Relaxed crystal structures

Y3RuI3 (P21/m), relaxed in r2SCAN+rVV10:
{"group": "P2_1/m", "cell": {"a": 8.706, "b": 4.196, "c": 12.125, "beta": 94.56}, "sites": [["Y", "2e", 0.1042, 0.25, 0.322], ["Y", "2e", 0.1301, 0.25, 0.873], ["Y", "2e", 0.7346, 0.25, 0.8924], ["Ru", "2e", 0.0565, 0.25, 0.0955], ["I", "2e", 0.1464, 0.25, 0.6068], ["I", "2e", 0.5751, 0.25, 0.1356], ["I", "2e", 0.6361, 0.25, 0.629]]}

Y2Ru2I (P63/mmc), relaxed in r2SCAN+rVV10:
{"group": "P6_3/mmc", "cell": {"a": 4.224, "c": 16.82}, "sites": [["Y", "4f", "1/3", "2/3", 0.1455], ["Ru", "2b", 0, 0, 0.25], ["Ru", "2d", "1/3", "2/3", 0.75], ["I", "2a", 0, 0, 0]]}

Y2RuI2 (P-3m1), relaxed in r2SCAN+rVV10:
{"group": "P-3m1", "cell": {"a": 4.053, "c": 10.735}, "sites": [["Ru", "1a", 0, 0, 0], ["Y", "2d", "1/3", "2/3", 0.143], ["I", "2d", "1/3", "2/3", 0.662]]}

Y2RuI2 (P21/m), no spin, relaxed in r2SCAN+rVV10:
{"group": "P2_1/m", "cell": {"a": 6.74, "b": 4.043, "c": 11.044, "beta": 87.2}, "sites": [["Ru", "2e", 0.1663, 0.25, 0.0075], ["Y", "2e", 0.6094, 0.25, 0.1214], ["Y", "2e", 0.901, 0.25, 0.8295], ["I", "2e", 0.9139, 0.25, 0.3499], ["I", "2e", 0.555, 0.25, 0.6699]]}

Y4Ru3Cl2 (I4/mmm), relaxed in r2SCAN+rVV10:
{"group": "I4/mmm", "cell": {"a": 3.41, "c": 32.093}, "sites": [["Ru", "2a", 0, 0, 0], ["Ru", "4e", 0, 0, 0.106], ["Y", "4e", 0, 0, 0.4477], ["Y", "4e", 0, 0, 0.3427], ["Cl", "4e", 0, 0, 0.2079]]}

YRu (Pm-3m), relaxed in r2SCAN+rVV10:
{"group": "Pm-3m", "cell": {"a": 3.378}, "sites": [["Y", "1a", 0, 0, 0], ["Ru", "1b", 0.5, 0.5, 0.5]]}

Y3Mg3RuCl (P4/nmm), relaxed in r2SCAN+rVV10:
{"group": "P4/nmm", "origin": 2, "cell": {"a": 3.437, "c": 32.38}, "sites": [["Mg", "2c", 0.25, 0.25, 0.0284], ["Y", "2c", 0.25, 0.25, 0.8962], ["Ru", "2c", 0.25, 0.25, 0.154], ["Y", "2c", 0.25, 0.25, 0.7954], ["Mg", "2c", 0.25, 0.25, 0.2798], ["Mg", "2c", 0.25, 0.25, 0.6614], ["Y", "2c", 0.25, 0.25, 0.4113], ["Cl", "2c", 0.25, 0.25, 0.5416]]}

Y2MgRuCl (P4/nmm), relaxed in r2SCAN+rVV10:
{"group": "P4/nmm", "origin": 2, "cell": {"a": 3.397, "c": 19.773}, "sites": [["Mg", "2c", 0.25, 0.25, 0.0502], ["Y", "2c", 0.25, 0.25, 0.8209], ["Ru", "2c", 0.25, 0.25, 0.2615], ["Y", "2c", 0.25, 0.25, 0.6519], ["Cl", "2c", 0.25, 0.25, 0.4312]]}

Y3MgRu2 (P4/mmm), relaxed in r2SCAN+rVV10:
{"group": "P4/mmm", "cell": {"a": 3.412, "c": 11.501}, "sites": [["Y", "1a", 0, 0, 0], ["Ru", "2h", 0.5, 0.5, 0.1523], ["Y", "2g", 0, 0, 0.2887], ["Mg", "1d", 0.5, 0.5, 0.5]]}

Y7Ru2Rh4Cl2 (I4/mmm), relaxed in r2SCAN+rVV10:
{"group": "I4/mmm", "cell": {"a": 3.37, "c": 53.643}, "sites": [["Y", "2a", 0, 0, 0], ["Rh", "4e", 0, 0, 0.4685], ["Y", "4e", 0, 0, 0.0644], ["Ru", "4e", 0, 0, 0.4044], ["Y", "4e", 0, 0, 0.127], ["Rh", "4e", 0, 0, 0.3391], ["Y", "4e", 0, 0, 0.1927], ["Cl", "4e", 0, 0, 0.2755]]}

Y2MgRuCl (P4/nmm), no spin, relaxed in r2SCAN+rVV10:
{"group": "P4/nmm", "origin": 2, "cell": {"a": 3.399, "c": 19.727}, "sites": [["Y", "2c", 0.25, 0.25, 0.1524], ["Y", "2c", 0.25, 0.25, 0.3217], ["Mg", "2c", 0.25, 0.25, 0.5496], ["Ru", "2c", 0.25, 0.25, 0.7609], ["Cl", "2c", 0.25, 0.25, 0.931]]}

Y7Mg3Ru4Cl2 (P4mm), relaxed in r2SCAN+rVV10:
{"group": "P4mm", "cell": {"a": 3.407, "c": 31.183}, "sites": [["Cl", "1b", 0.5, 0.5, 0], ["Y", "1a", 0, 0, 0.0527], ["Ru", "1b", 0.5, 0.5, 0.1078], ["Y", "1a", 0, 0, 0.1596], ["Mg", "1b", 0.5, 0.5, 0.2408], ["Y", "1a", 0, 0, 0.3198], ["Ru", "1b", 0.5, 0.5, 0.37], ["Y", "1a", 0, 0, 0.4262], ["Ru", "1b", 0.5, 0.5, 0.4821], ["Y", "1a", 0, 0, 0.5327], ["Mg", "1b", 0.5, 0.5, 0.6111], ["Mg", "1a", 0, 0, 0.6723], ["Y", "1b", 0.5, 0.5, 0.7536], ["Ru", "1a", 0, 0, 0.8058], ["Y", "1b", 0.5, 0.5, 0.8606], ["Cl", "1a", 0, 0, 0.9131]]}

YRuB2 (Pnma), relaxed in r2SCAN+rVV10:
{"group": "Pnma", "cell": {"a": 5.883, "b": 5.297, "c": 6.341}, "sites": [["Y", "4c", 0.01, 0.25, 0.6633], ["Ru", "4c", 0.1814, 0.25, 0.182], ["B", "8d", 0.3691, 0.0842, 0.4607]]}
